Relaxed structures from a DFT study of Th at the coincidence interface of Ir(111) with N-terminated WC-type TaN(0001)

They can include metastable forms and reference structures, such as a clean host or a free molecule. Learned potentials proposed many of the starting structures, and made any amorphous part.

A periodic cell (Ir92N52Ta39Th), relaxed in r2SCAN with the first 42 atoms held:
184
Lattice="10.8748 0 0 -5.4374 9.4178 0 -0.4424 0.3898 22.8331" pbc="T T T"
Ta 2.518 2.429 19.241
Ta 5.437 3.144 19.211
Ta 8.373 3.817 19.227
Ta 0.431 4.548 19.25
Ta 3.359 5.335 19.235
Ta 6.307 6.026 19.199
Ta -1.634 6.714 19.235
Ta -3.7 8.926 19.242
Ta 7.546 0.942 19.285
Ta -0.363 1.655 19.287
Ta 1.271 7.481 19.29
Ta 4.24 8.224 19.278
Ta -0.823 9.672 19.267
N 5.052 4.891 20.339
N -2.933 5.482 20.339
N 4.171 2.059 20.404
N 7.041 2.669 20.366
N -0.926 3.288 20.415
N 2.119 4.188 20.413
N -0.013 6.172 20.416
N 3.01 7.044 20.401
N 6.004 7.678 20.366
N -2.02 8.349 20.378
N 9.274 0.473 20.512
N 1.413 1.151 20.454
N 0.789 9.212 20.477
Ir 5.238 0.463 22.201
Ir -0.283 5.341 22.249
Ir -0.427 0.524 22.306
Ir 2.227 0.54 22.324
Ir 7.886 0.484 22.339
Ir 3.841 2.701 22.312
Ir 6.597 2.845 22.31
Ir -1.568 2.986 22.341
Ir 2.414 5.045 22.276
Ir 5.122 5.132 22.324
Ir -3.023 5.276 22.327
Ir 3.671 7.456 22.255
Ir -4.503 7.576 22.338
Ir -1.763 7.695 22.265
Ir 1.035 7.58 22.386
Ir 1.052 2.857 22.463
Ir 6.931 4.043 1.647
Ir -1.255 8.761 1.636
Ir 0.115 1.699 1.709
Ir 2.855 1.661 1.708
Ir 5.594 1.662 1.654
Ir 8.308 1.712 1.674
Ir 4.217 3.996 1.662
Ir -1.234 4.094 1.677
Ir 1.48 4.052 1.692
Ir -2.616 6.42 1.656
Ir 0.098 6.42 1.667
Ir 2.833 6.355 1.658
Ir 5.533 6.368 1.657
Ir -4.004 8.744 1.679
Ir 4.196 8.737 1.677
Ir 1.495 8.755 1.67
Ir 1.467 0.905 3.919
Ir 4.207 0.893 3.867
Ir 6.92 0.904 3.871
Ir 9.626 0.913 3.891
Ir 2.843 3.242 3.875
Ir 5.563 3.247 3.875
Ir 0.108 3.272 3.887
Ir 8.267 3.265 3.879
Ir -1.257 5.626 3.887
Ir 1.482 5.604 3.88
Ir 4.198 5.596 3.866
Ir 6.905 5.609 3.877
Ir -2.604 7.973 3.871
Ir 0.127 7.976 3.884
Ir 2.844 7.965 3.866
Ir 5.545 7.959 3.878
Ir 0.109 0.121 6.11
Ir 2.833 0.127 6.103
Ir 5.542 0.122 6.075
Ir 8.274 0.111 6.094
Ir -1.259 2.483 6.117
Ir 1.461 2.477 6.119
Ir 4.191 2.469 6.105
Ir 6.907 2.481 6.116
Ir -2.615 4.835 6.11
Ir 0.119 4.83 6.08
Ir 2.822 4.801 6.065
Ir 5.552 4.817 6.109
Ir -3.958 7.187 6.092
Ir -1.251 7.202 6.072
Ir 1.483 7.184 6.086
Ir 4.206 7.189 6.063
Ir 2.912 6.334 8.222
Ir 0.097 6.399 8.23
Ir 0.057 1.699 8.316
Ir 2.819 1.72 8.329
Ir 5.554 1.695 8.347
Ir 4.162 4.01 8.319
Ir 6.889 4.045 8.328
Ir 1.416 4.066 8.345
Ir 5.564 6.375 8.335
Ir -2.555 6.459 8.332
Ir 4.175 8.7 8.331
Ir -3.965 8.771 8.307
Ir -1.212 8.799 8.317
Ir 1.457 8.786 8.269
Ir 8.231 1.662 8.354
Ir -1.295 4.098 8.352
Ir -2.514 8.095 10.44
Ir 6.849 0.755 10.53
Ir 9.571 0.803 10.46
Ir 1.404 0.948 10.455
Ir 4.177 1.092 10.497
Ir 8.04 3.174 10.528
Ir -0.1 3.276 10.475
Ir 2.643 3.352 10.524
Ir 4.452 5.339 10.489
Ir 7.081 5.674 10.528
Ir -1.03 5.858 10.48
Ir 5.592 7.939 10.453
Th 1.738 7.098 10.596
N 4.255 1.909 12.298
N 7.156 2.663 12.262
N 2.147 4.066 12.326
N 5.01 4.79 12.306
N -2.928 5.539 12.327
N 0.047 6.253 12.28
N 0.946 9.127 12.264
N 9.312 0.463 12.4
N 1.292 1.147 12.418
N -0.689 3.314 12.375
N 5.843 7.781 12.409
N -2.098 8.39 12.363
N 2.946 7.046 12.477
Ta 7.562 0.955 13.476
Ta -0.374 1.686 13.54
Ta 2.58 2.39 13.477
Ta 5.495 3.117 13.465
Ta 8.424 3.834 13.47
Ta 0.476 4.593 13.503
Ta 3.373 5.307 13.501
Ta 6.278 6.009 13.465
Ta -1.615 6.706 13.478
Ta -3.704 8.897 13.524
Ta -0.775 9.625 13.451
Ta 1.265 7.485 13.606
Ta 4.179 8.189 13.556
N 9.222 0.472 15.008
N 1.302 1.193 14.998
N 4.222 1.913 14.953
N 7.149 2.634 14.952
N -0.8 3.357 14.988
N 2.137 4.098 14.973
N 5.054 4.819 14.955
N -2.889 5.52 14.952
N 0.022 6.249 14.99
N 2.953 6.999 15.05
N 5.891 7.704 14.991
N -2.048 8.427 14.973
N 0.858 9.181 14.978
Ta 5.469 3.122 16.346
Ta 7.559 0.953 16.388
Ta -0.383 1.673 16.401
Ta 2.544 2.403 16.371
Ta 8.398 3.839 16.359
Ta 0.447 4.567 16.377
Ta 3.374 5.301 16.377
Ta 6.308 6.019 16.352
Ta -1.641 6.742 16.365
Ta 1.281 7.475 16.416
Ta 4.214 8.2 16.407
Ta -3.724 8.92 16.38
Ta -0.805 9.649 16.369
N 5.042 4.822 17.736
N -2.895 5.531 17.738
N 9.238 0.468 17.816
N 1.296 1.195 17.779
N 4.209 1.925 17.762
N 7.134 2.625 17.758
N -0.81 3.352 17.775
N 2.107 4.098 17.765
N 0.028 6.259 17.787
N 2.945 7.001 17.796
N 5.896 7.717 17.764
N -2.045 8.445 17.763
N 0.861 9.171 17.813

A periodic cell (Ir92N52Ta39Th), relaxed in r2SCAN with the first 42 atoms held:
184
Lattice="10.8748 0 0 -5.4374 9.4178 0 -0.4424 0.3898 22.8331" pbc="T T T"
Ta 2.518 2.429 19.241
Ta 5.437 3.144 19.211
Ta 8.373 3.817 19.227
Ta 0.431 4.548 19.25
Ta 3.359 5.335 19.235
Ta 6.307 6.026 19.199
Ta -1.634 6.714 19.235
Ta -3.7 8.926 19.242
Ta 7.546 0.942 19.285
Ta -0.363 1.655 19.287
Ta 1.271 7.481 19.29
Ta 4.24 8.224 19.278
Ta -0.823 9.672 19.267
N 5.052 4.891 20.339
N -2.933 5.482 20.339
N 4.171 2.059 20.404
N 7.041 2.669 20.366
N -0.926 3.288 20.415
N 2.119 4.188 20.413
N -0.013 6.172 20.416
N 3.01 7.044 20.401
N 6.004 7.678 20.366
N -2.02 8.349 20.378
N 9.274 0.473 20.512
N 1.413 1.151 20.454
N 0.789 9.212 20.477
Ir 5.238 0.463 22.201
Ir -0.283 5.341 22.249
Ir -0.427 0.524 22.306
Ir 2.227 0.54 22.324
Ir 7.886 0.484 22.339
Ir 3.841 2.701 22.312
Ir 6.597 2.845 22.31
Ir -1.568 2.986 22.341
Ir 2.414 5.045 22.276
Ir 5.122 5.132 22.324
Ir -3.023 5.276 22.327
Ir 3.671 7.456 22.255
Ir -4.503 7.576 22.338
Ir -1.763 7.695 22.265
Ir 1.035 7.58 22.386
Ir 1.052 2.857 22.463
Ir 6.923 4.029 1.649
Ir -1.264 8.744 1.636
Ir 2.844 1.645 1.702
Ir 5.589 1.648 1.654
Ir 0.093 1.679 1.705
Ir 8.295 1.692 1.674
Ir 1.466 4.039 1.694
Ir 4.206 3.981 1.658
Ir -1.246 4.076 1.675
Ir 2.822 6.337 1.661
Ir -2.628 6.405 1.652
Ir 0.085 6.404 1.666
Ir 5.516 6.351 1.658
Ir -4.024 8.725 1.679
Ir 1.485 8.74 1.676
Ir 4.177 8.716 1.673
Ir 1.449 0.876 3.885
Ir 4.183 0.872 3.858
Ir 6.898 0.871 3.878
Ir 9.611 0.875 3.914
Ir 0.094 3.24 3.88
Ir 2.825 3.212 3.876
Ir 5.54 3.223 3.872
Ir 8.25 3.236 3.873
Ir -1.278 5.601 3.884
Ir 1.462 5.573 3.884
Ir 4.17 5.563 3.881
Ir 6.879 5.583 3.864
Ir -2.632 7.949 3.859
Ir 0.101 7.946 3.883
Ir 2.815 7.926 3.881
Ir 5.518 7.923 3.884
Ir -1.283 2.429 6.101
Ir 1.433 2.438 6.105
Ir 4.167 2.439 6.114
Ir 6.888 2.44 6.103
Ir -2.638 4.783 6.071
Ir 0.064 4.785 6.069
Ir 2.791 4.78 6.111
Ir 5.519 4.776 6.109
Ir -3.996 7.149 6.083
Ir 4.153 7.122 6.107
Ir -1.29 7.162 6.08
Ir 1.433 7.154 6.086
Ir -5.357 9.488 6.109
Ir -2.657 9.51 6.066
Ir 0.114 9.512 6.066
Ir 2.805 9.483 6.115
Ir 0.071 6.352 8.226
Ir -1.277 8.816 8.216
Ir 0.035 1.629 8.309
Ir 5.543 1.639 8.322
Ir 8.194 1.616 8.335
Ir 2.783 1.669 8.335
Ir -1.353 4.007 8.309
Ir 1.335 4.01 8.331
Ir 4.145 3.976 8.328
Ir 6.854 3.996 8.338
Ir -2.672 6.329 8.261
Ir 5.538 6.327 8.348
Ir 4.154 8.649 8.315
Ir -3.965 8.716 8.327
Ir 2.751 6.279 8.352
Ir 1.432 8.653 8.358
Ir -0.14 3.222 10.442
Ir 5.594 7.908 10.448
Ir 9.544 0.763 10.463
Ir 1.397 0.895 10.454
Ir 4.213 1.204 10.481
Ir 8.012 3.098 10.513
Ir 2.599 3.32 10.533
Ir 4.309 5.399 10.518
Ir 1.061 5.625 10.475
Ir 7.002 5.582 10.499
Ir 2.846 7.715 10.472
Ir 6.842 0.633 10.556
Th -1.358 7.449 10.599
N 4.308 1.933 12.313
N 7.184 2.708 12.282
N 2.206 4.101 12.335
N 5.068 4.848 12.277
N -2.834 5.669 12.262
N 0.11 6.315 12.279
N 0.93 9.22 12.321
N 9.336 0.531 12.418
N 1.315 1.165 12.412
N -0.675 3.386 12.357
N 2.994 7.147 12.377
N 5.902 7.825 12.401
N -2.05 8.429 12.476
Ta 8.45 3.908 13.439
Ta 4.678 0.251 13.508
Ta 7.598 1.017 13.482
Ta -0.335 1.745 13.531
Ta 2.614 2.419 13.477
Ta 5.515 3.18 13.464
Ta 0.52 4.647 13.479
Ta 3.42 5.365 13.475
Ta 6.347 6.051 13.456
Ta 1.303 7.522 13.519
Ta 4.238 8.236 13.542
Ta -3.66 8.929 13.546
Ta -1.592 6.749 13.596
N 5.08 4.85 14.946
N 9.25 0.509 15.006
N 1.324 1.228 14.999
N 4.238 1.946 14.964
N 7.171 2.67 14.951
N -0.771 3.397 14.975
N 2.162 4.129 14.963
N -2.873 5.541 14.956
N 0.082 6.283 14.993
N 2.987 7.027 14.994
N 5.919 7.731 14.994
N -2.03 8.457 15.045
N 0.883 9.198 14.986
Ta 5.486 3.148 16.346
Ta 7.578 0.974 16.386
Ta -0.365 1.699 16.397
Ta 2.561 2.428 16.372
Ta 8.416 3.861 16.354
Ta 0.473 4.592 16.373
Ta 3.394 5.326 16.362
Ta 6.323 6.04 16.352
Ta -1.616 6.763 16.393
Ta 1.309 7.496 16.394
Ta 4.233 8.221 16.396
Ta -3.709 8.943 16.395
Ta -0.784 9.671 16.39
N 5.051 4.838 17.734
N -2.886 5.541 17.742
N 9.249 0.48 17.813
N 1.304 1.212 17.782
N 4.219 1.943 17.766
N 7.146 2.64 17.756
N -0.8 3.367 17.771
N 2.122 4.115 17.763
N 0.049 6.274 17.789
N 2.959 7.014 17.785
N 5.903 7.729 17.765
N -2.033 8.459 17.778
N 0.879 9.18 17.812

A periodic cell (Ir93N52Ta39), relaxed in r2SCAN with the first 42 atoms held:
184
Lattice="10.8748 0 0 -5.4374 9.4178 0 -0.4424 0.3898 22.8331" pbc="T T T"
Ta 2.518 2.429 19.241
Ta 5.437 3.144 19.211
Ta 8.373 3.817 19.227
Ta 0.431 4.548 19.25
Ta 3.359 5.335 19.235
Ta 6.307 6.026 19.199
Ta -1.634 6.714 19.235
Ta -3.7 8.926 19.242
Ta 7.546 0.942 19.285
Ta -0.363 1.655 19.287
Ta 1.271 7.481 19.29
Ta 4.24 8.224 19.278
Ta -0.823 9.672 19.267
N 5.052 4.891 20.339
N -2.933 5.482 20.339
N 4.171 2.059 20.404
N 7.041 2.669 20.366
N -0.926 3.288 20.415
N 2.119 4.188 20.413
N -0.013 6.172 20.416
N 3.01 7.044 20.401
N 6.004 7.678 20.366
N -2.02 8.349 20.378
N 9.274 0.473 20.512
N 1.413 1.151 20.454
N 0.789 9.212 20.477
Ir 5.238 0.463 22.201
Ir -0.283 5.341 22.249
Ir -0.427 0.524 22.306
Ir 2.227 0.54 22.324
Ir 7.886 0.484 22.339
Ir 3.841 2.701 22.312
Ir 6.597 2.845 22.31
Ir -1.568 2.986 22.341
Ir 2.414 5.045 22.276
Ir 5.122 5.132 22.324
Ir -3.023 5.276 22.327
Ir 3.671 7.456 22.255
Ir -4.503 7.576 22.338
Ir -1.763 7.695 22.265
Ir 1.035 7.58 22.386
Ir 1.052 2.857 22.463
Ir -1.264 8.746 1.646
Ir 2.843 1.646 1.711
Ir 5.585 1.65 1.659
Ir 0.096 1.685 1.718
Ir 8.293 1.698 1.683
Ir 1.465 4.041 1.703
Ir 4.204 3.986 1.665
Ir 6.921 4.034 1.653
Ir -1.247 4.083 1.685
Ir 2.819 6.342 1.667
Ir -2.629 6.407 1.661
Ir 0.086 6.408 1.677
Ir 5.516 6.358 1.663
Ir -4.021 8.728 1.69
Ir 1.481 8.741 1.685
Ir 4.177 8.721 1.685
Ir 1.452 0.88 3.909
Ir 4.184 0.875 3.88
Ir 6.893 0.879 3.888
Ir 9.597 0.888 3.914
Ir 2.823 3.218 3.884
Ir 5.538 3.228 3.883
Ir 8.243 3.246 3.884
Ir 0.088 3.254 3.898
Ir -1.282 5.612 3.909
Ir 1.458 5.582 3.9
Ir 4.167 5.571 3.887
Ir 6.88 5.591 3.88
Ir 2.807 7.933 3.9
Ir 5.518 7.929 3.903
Ir -2.629 7.957 3.873
Ir 0.098 7.955 3.912
Ir -1.293 2.448 6.106
Ir 1.429 2.446 6.115
Ir 4.164 2.446 6.124
Ir 6.875 2.449 6.124
Ir -2.649 4.813 6.124
Ir 0.062 4.806 6.109
Ir 2.786 4.789 6.125
Ir 5.518 4.791 6.118
Ir 1.421 7.149 6.132
Ir 4.144 7.133 6.114
Ir -3.994 7.158 6.108
Ir -1.287 7.165 6.115
Ir -5.369 9.5 6.101
Ir -2.638 9.516 6.115
Ir 0.084 9.507 6.132
Ir 2.79 9.494 6.124
Ir 0.019 1.646 8.301
Ir 8.187 1.633 8.34
Ir 2.796 1.688 8.326
Ir -1.36 4.027 8.33
Ir 1.339 4.016 8.334
Ir 4.148 3.983 8.343
Ir 6.852 4.02 8.345
Ir 5.523 6.329 8.331
Ir 0.038 6.385 8.333
Ir -4.004 8.745 8.3
Ir 4.14 8.662 8.319
Ir 5.529 1.65 8.357
Ir 2.751 6.285 8.369
Ir -2.604 6.41 8.369
Ir -1.255 8.74 8.358
Ir 1.427 8.665 8.384
Ir -0.135 3.203 10.447
Ir 9.528 0.777 10.464
Ir 1.377 0.936 10.456
Ir 4.166 1.111 10.512
Ir 8.006 3.123 10.516
Ir 2.608 3.36 10.53
Ir 4.369 5.392 10.525
Ir 0.997 5.611 10.531
Ir 7.046 5.638 10.53
Ir 2.854 7.716 10.493
Ir 5.573 7.908 10.458
Ir -2.606 8.115 10.468
Ir 6.851 0.657 10.556
N 0.123 6.272 12.231
N 4.291 1.931 12.309
N 7.177 2.696 12.284
N 2.215 4.085 12.349
N 5.065 4.825 12.3
N -2.883 5.572 12.278
N -2.057 8.397 12.329
N 0.942 9.23 12.301
N 9.326 0.528 12.422
N 1.314 1.17 12.424
N -0.671 3.355 12.36
N 3.02 7.129 12.379
N 5.88 7.786 12.415
Ta 8.454 3.875 13.441
Ta -1.57 6.727 13.425
Ta 4.67 0.23 13.454
Ta 7.593 1.004 13.486
Ta -0.334 1.717 13.548
Ta 2.617 2.409 13.488
Ta 5.513 3.153 13.471
Ta 0.527 4.618 13.465
Ta 3.426 5.349 13.485
Ta 6.338 6.033 13.465
Ta 1.306 7.506 13.457
Ta -3.672 8.924 13.525
Ta 4.245 8.234 13.557
N -2.853 5.541 14.933
N 0.073 6.282 14.944
N 9.253 0.498 15.014
N 1.326 1.211 15.003
N 4.239 1.932 14.96
N 7.172 2.658 14.955
N -0.767 3.385 14.978
N 2.165 4.122 14.967
N 5.081 4.839 14.952
N 2.987 7.017 14.991
N 5.923 7.726 14.995
N -2.02 8.448 14.965
N 0.884 9.182 14.961
Ta 5.487 3.138 16.347
Ta 6.331 6.035 16.349
Ta -1.614 6.757 16.341
Ta 7.577 0.965 16.385
Ta -0.363 1.692 16.401
Ta 2.563 2.419 16.373
Ta 8.421 3.857 16.35
Ta 0.472 4.59 16.363
Ta 3.394 5.32 16.364
Ta 1.305 7.489 16.372
Ta 4.233 8.214 16.399
Ta -3.702 8.933 16.38
Ta -0.783 9.659 16.364
N 5.053 4.834 17.734
N -2.877 5.542 17.731
N 9.249 0.476 17.814
N 1.307 1.204 17.78
N 4.222 1.933 17.762
N 7.148 2.635 17.756
N -0.799 3.365 17.77
N 2.12 4.112 17.762
N 0.043 6.273 17.772
N 2.954 7.01 17.782
N 5.908 7.725 17.762
N -2.029 8.448 17.759
N 0.876 9.173 17.804

A periodic cell (Ir92N52Ta39Th), relaxed in r2SCAN with the first 42 atoms held:
184
Lattice="10.8748 0 0 -5.4374 9.4178 0 -0.4424 0.3898 22.8331" pbc="T T T"
Ta 2.518 2.429 19.241
Ta 5.437 3.144 19.211
Ta 8.373 3.817 19.227
Ta 0.431 4.548 19.25
Ta 3.359 5.335 19.235
Ta 6.307 6.026 19.199
Ta -1.634 6.714 19.235
Ta -3.7 8.926 19.242
Ta 7.546 0.942 19.285
Ta -0.363 1.655 19.287
Ta 1.271 7.481 19.29
Ta 4.24 8.224 19.278
Ta -0.823 9.672 19.267
N 5.052 4.891 20.339
N -2.933 5.482 20.339
N 4.171 2.059 20.404
N 7.041 2.669 20.366
N -0.926 3.288 20.415
N 2.119 4.188 20.413
N -0.013 6.172 20.416
N 3.01 7.044 20.401
N 6.004 7.678 20.366
N -2.02 8.349 20.378
N 9.274 0.473 20.512
N 1.413 1.151 20.454
N 0.789 9.212 20.477
Ir 5.238 0.463 22.201
Ir -0.283 5.341 22.249
Ir -0.427 0.524 22.306
Ir 2.227 0.54 22.324
Ir 7.886 0.484 22.339
Ir 3.841 2.701 22.312
Ir 6.597 2.845 22.31
Ir -1.568 2.986 22.341
Ir 2.414 5.045 22.276
Ir 5.122 5.132 22.324
Ir -3.023 5.276 22.327
Ir 3.671 7.456 22.255
Ir -4.503 7.576 22.338
Ir -1.763 7.695 22.265
Ir 1.035 7.58 22.386
Ir 1.052 2.857 22.463
Ir 5.589 1.644 1.65
Ir 6.923 4.027 1.645
Ir -1.264 8.742 1.636
Ir 2.847 1.637 1.702
Ir 0.101 1.674 1.702
Ir 8.298 1.69 1.668
Ir 1.471 4.034 1.692
Ir 4.207 3.978 1.657
Ir -1.243 4.075 1.674
Ir 2.825 6.333 1.654
Ir -2.626 6.401 1.655
Ir 0.089 6.401 1.668
Ir 5.52 6.351 1.653
Ir -4.018 8.721 1.675
Ir 1.484 8.737 1.672
Ir 4.18 8.708 1.675
Ir 1.462 0.873 3.897
Ir 4.191 0.865 3.869
Ir 6.896 0.871 3.873
Ir 9.602 0.871 3.883
Ir 0.094 3.233 3.872
Ir 2.829 3.204 3.87
Ir 5.541 3.213 3.875
Ir 8.244 3.231 3.869
Ir -1.278 5.592 3.885
Ir 1.464 5.562 3.881
Ir 4.171 5.552 3.873
Ir 6.881 5.572 3.866
Ir -2.62 7.942 3.866
Ir 0.104 7.946 3.883
Ir 2.817 7.922 3.863
Ir 5.522 7.91 3.878
Ir 1.473 7.15 6.038
Ir -5.358 9.474 6.05
Ir -1.281 2.402 6.059
Ir 1.434 2.427 6.108
Ir 4.169 2.427 6.113
Ir 6.88 2.434 6.112
Ir -2.642 4.792 6.104
Ir 0.074 4.769 6.062
Ir 2.786 4.772 6.117
Ir 5.519 4.769 6.107
Ir -4.001 7.145 6.066
Ir 4.166 7.115 6.084
Ir -1.287 7.155 6.065
Ir -2.627 9.497 6.096
Ir 0.095 9.487 6.117
Ir 2.803 9.474 6.102
Ir 0.107 6.364 8.156
Ir 0.026 1.602 8.258
Ir 5.533 1.625 8.345
Ir 8.189 1.611 8.313
Ir 2.805 1.666 8.318
Ir -1.338 3.969 8.272
Ir 1.37 4.003 8.348
Ir 4.135 3.964 8.34
Ir 6.85 3.991 8.336
Ir 2.777 6.291 8.328
Ir 5.536 6.3 8.323
Ir -2.627 6.379 8.298
Ir 4.163 8.641 8.284
Ir -3.995 8.725 8.269
Ir -1.241 8.71 8.34
Ir 1.447 8.621 8.36
Ir 9.5 0.722 10.448
Ir 1.38 0.92 10.435
Ir -0.143 3.024 10.434
Ir 5.583 7.893 10.435
Ir 6.822 0.591 10.549
Ir 4.176 1.082 10.501
Ir 7.974 3.089 10.494
Ir 2.584 3.322 10.542
Ir 4.291 5.384 10.508
Ir 7.023 5.645 10.527
Ir 2.919 7.719 10.472
Ir -2.622 8.141 10.455
Th -0.836 5.759 10.653
N 4.281 1.949 12.287
N 7.171 2.721 12.28
N -0.644 3.482 12.349
N 2.146 4.124 12.323
N 5.058 4.852 12.273
N -2.826 5.628 12.321
N 0.927 9.236 12.328
N 9.319 0.541 12.415
N 1.322 1.181 12.404
N 2.951 7.126 12.36
N 5.865 7.798 12.402
N -2.037 8.361 12.36
N 0.113 6.353 12.506
Ta 4.654 0.252 13.46
Ta 7.593 1.035 13.48
Ta -0.342 1.766 13.511
Ta 2.601 2.443 13.47
Ta 5.504 3.176 13.46
Ta 8.449 3.897 13.475
Ta 3.404 5.363 13.453
Ta 6.341 6.039 13.463
Ta 4.234 8.246 13.538
Ta -3.683 8.938 13.509
Ta 0.528 4.643 13.585
Ta -1.601 6.777 13.619
Ta 1.312 7.554 13.55
N 5.074 4.855 14.943
N 9.253 0.516 15.002
N 1.314 1.232 14.99
N 4.234 1.951 14.954
N 7.166 2.671 14.957
N -0.775 3.397 14.996
N 2.171 4.13 14.98
N -2.879 5.544 14.981
N 2.983 7.034 14.996
N 5.912 7.743 14.986
N -2.038 8.476 14.997
N 0.878 9.207 14.989
N 0.064 6.303 15.065
Ta 5.481 3.15 16.343
Ta 7.574 0.978 16.386
Ta -0.368 1.7 16.395
Ta 2.56 2.43 16.37
Ta 8.41 3.863 16.366
Ta 0.469 4.597 16.403
Ta 3.395 5.331 16.362
Ta 6.319 6.046 16.354
Ta -1.624 6.772 16.405
Ta 1.304 7.505 16.411
Ta 4.231 8.226 16.393
Ta -3.714 8.95 16.38
Ta -0.79 9.68 16.375
N 5.048 4.84 17.734
N -2.891 5.544 17.747
N 9.248 0.482 17.813
N 1.303 1.212 17.778
N 4.217 1.943 17.763
N 7.141 2.641 17.759
N -0.803 3.364 17.779
N 2.127 4.116 17.768
N 0.045 6.28 17.804
N 2.961 7.016 17.788
N 5.903 7.735 17.762
N -2.038 8.469 17.772
N 0.872 9.188 17.813

A periodic cell (Ir92N52Ta39Th), relaxed in r2SCAN with the first 42 atoms held:
184
Lattice="10.8748 0 0 -5.4374 9.4178 0 -0.4424 0.3898 22.8331" pbc="T T T"
Ta 2.518 2.429 19.241
Ta 5.437 3.144 19.211
Ta 8.373 3.817 19.227
Ta 0.431 4.548 19.25
Ta 3.359 5.335 19.235
Ta 6.307 6.026 19.199
Ta -1.634 6.714 19.235
Ta -3.7 8.926 19.242
Ta 7.546 0.942 19.285
Ta -0.363 1.655 19.287
Ta 1.271 7.481 19.29
Ta 4.24 8.224 19.278
Ta -0.823 9.672 19.267
N 5.052 4.891 20.339
N -2.933 5.482 20.339
N 4.171 2.059 20.404
N 7.041 2.669 20.366
N -0.926 3.288 20.415
N 2.119 4.188 20.413
N -0.013 6.172 20.416
N 3.01 7.044 20.401
N 6.004 7.678 20.366
N -2.02 8.349 20.378
N 9.274 0.473 20.512
N 1.413 1.151 20.454
N 0.789 9.212 20.477
Ir 5.238 0.463 22.201
Ir -0.283 5.341 22.249
Ir -0.427 0.524 22.306
Ir 2.227 0.54 22.324
Ir 7.886 0.484 22.339
Ir 3.841 2.701 22.312
Ir 6.597 2.845 22.31
Ir -1.568 2.986 22.341
Ir 2.414 5.045 22.276
Ir 5.122 5.132 22.324
Ir -3.023 5.276 22.327
Ir 3.671 7.456 22.255
Ir -4.503 7.576 22.338
Ir -1.763 7.695 22.265
Ir 1.035 7.58 22.386
Ir 1.052 2.857 22.463
Ir 6.945 4.046 1.647
Ir -1.234 8.76 1.631
Ir 0.131 1.7 1.708
Ir 2.872 1.662 1.704
Ir 5.61 1.664 1.651
Ir 8.329 1.712 1.666
Ir 4.233 4.005 1.66
Ir -1.213 4.095 1.669
Ir 1.507 4.058 1.685
Ir -2.601 6.421 1.654
Ir 0.12 6.416 1.666
Ir 2.858 6.353 1.659
Ir 5.55 6.366 1.663
Ir -3.988 8.74 1.682
Ir 4.216 8.733 1.677
Ir 1.516 8.753 1.67
Ir 1.507 0.907 3.901
Ir 4.237 0.889 3.865
Ir 6.947 0.897 3.857
Ir 9.657 0.916 3.885
Ir 2.875 3.24 3.872
Ir 5.593 3.247 3.862
Ir 0.143 3.281 3.877
Ir 8.3 3.274 3.866
Ir -1.215 5.637 3.871
Ir 1.515 5.599 3.886
Ir 4.241 5.602 3.897
Ir 6.948 5.619 3.877
Ir -2.563 7.974 3.878
Ir 0.161 7.966 3.878
Ir 2.874 7.959 3.856
Ir 5.579 7.97 3.898
Ir 6.933 2.493 6.047
Ir 2.875 9.48 6.046
Ir 0.149 0.14 6.098
Ir 2.876 0.135 6.098
Ir 5.605 0.114 6.102
Ir -1.202 2.5 6.084
Ir 1.517 2.508 6.087
Ir 4.236 2.475 6.096
Ir -2.554 4.838 6.104
Ir 0.165 4.846 6.093
Ir 2.893 4.834 6.098
Ir 5.608 4.822 6.111
Ir -3.922 7.192 6.092
Ir -1.205 7.2 6.095
Ir 1.523 7.166 6.088
Ir 4.241 7.166 6.089
Ir 8.282 1.634 8.118
Ir 0.136 1.712 8.276
Ir 2.83 1.727 8.31
Ir 5.641 1.664 8.311
Ir 4.271 3.988 8.332
Ir 7.026 4.024 8.322
Ir 1.516 4.092 8.308
Ir 0.182 6.418 8.291
Ir 5.637 6.368 8.321
Ir -2.511 6.457 8.323
Ir 1.576 8.646 8.311
Ir -3.937 8.793 8.31
Ir -1.176 8.801 8.302
Ir 4.254 8.753 8.333
Ir -1.18 4.102 8.369
Ir 2.915 6.349 8.358
Ir 1.394 0.991 10.446
Ir 5.643 7.94 10.445
Ir -2.517 8.135 10.449
Ir 6.589 0.356 10.494
Ir 4.135 1.126 10.517
Ir 2.754 3.36 10.474
Ir 4.486 5.391 10.511
Ir 7.16 5.625 10.477
Ir -0.999 5.97 10.484
Ir 2.982 7.801 10.486
Ir 6.019 3.06 10.576
Ir 0.262 3.759 10.575
Th 8.99 1.873 10.714
N 7.092 2.681 12.296
N -0.827 3.3 12.329
N 2.097 4.026 12.282
N -2.982 5.477 12.331
N -0.047 6.264 12.254
N 2.901 7.063 12.31
N 0.84 9.164 12.341
N 1.18 1.17 12.402
N 4.156 1.843 12.368
N 4.98 4.887 12.361
N 5.798 7.746 12.412
N -2.166 8.391 12.376
N 9.199 0.502 12.483
Ta 2.511 2.389 13.502
Ta 5.428 3.131 13.481
Ta 8.36 3.839 13.531
Ta 0.405 4.556 13.459
Ta 3.294 5.302 13.451
Ta 6.262 6.014 13.501
Ta -1.684 6.688 13.459
Ta 1.215 7.452 13.452
Ta 4.147 8.217 13.53
Ta -3.784 8.916 13.527
Ta -0.844 9.603 13.487
Ta 7.5 0.96 13.551
Ta -0.419 1.671 13.627
N 0 6.243 14.95
N 1.272 1.188 15.014
N 4.186 1.915 14.973
N 7.1 2.632 14.987
N -0.826 3.365 15.005
N 2.096 4.09 14.955
N 5.019 4.811 14.96
N -2.92 5.524 14.975
N 2.915 6.984 14.967
N 5.851 7.715 14.999
N -2.088 8.426 14.982
N 0.824 9.149 14.983
N 9.192 0.461 15.061
Ta 7.529 0.942 16.409
Ta -0.405 1.671 16.428
Ta 2.519 2.402 16.378
Ta 5.437 3.122 16.362
Ta 8.373 3.842 16.377
Ta 0.425 4.57 16.369
Ta 3.345 5.3 16.355
Ta 6.278 6.021 16.36
Ta -1.661 6.74 16.359
Ta 1.257 7.465 16.373
Ta 4.184 8.192 16.401
Ta -3.75 8.917 16.385
Ta -0.831 9.641 16.378
N 5.016 4.826 17.738
N -2.91 5.534 17.743
N 9.223 0.459 17.826
N 1.283 1.193 17.788
N 4.191 1.923 17.77
N 7.117 2.624 17.769
N -0.824 3.357 17.783
N 2.092 4.103 17.76
N 0.017 6.261 17.776
N 2.922 6.994 17.78
N 5.876 7.716 17.766
N -2.061 8.439 17.765
N 0.846 9.158 17.812
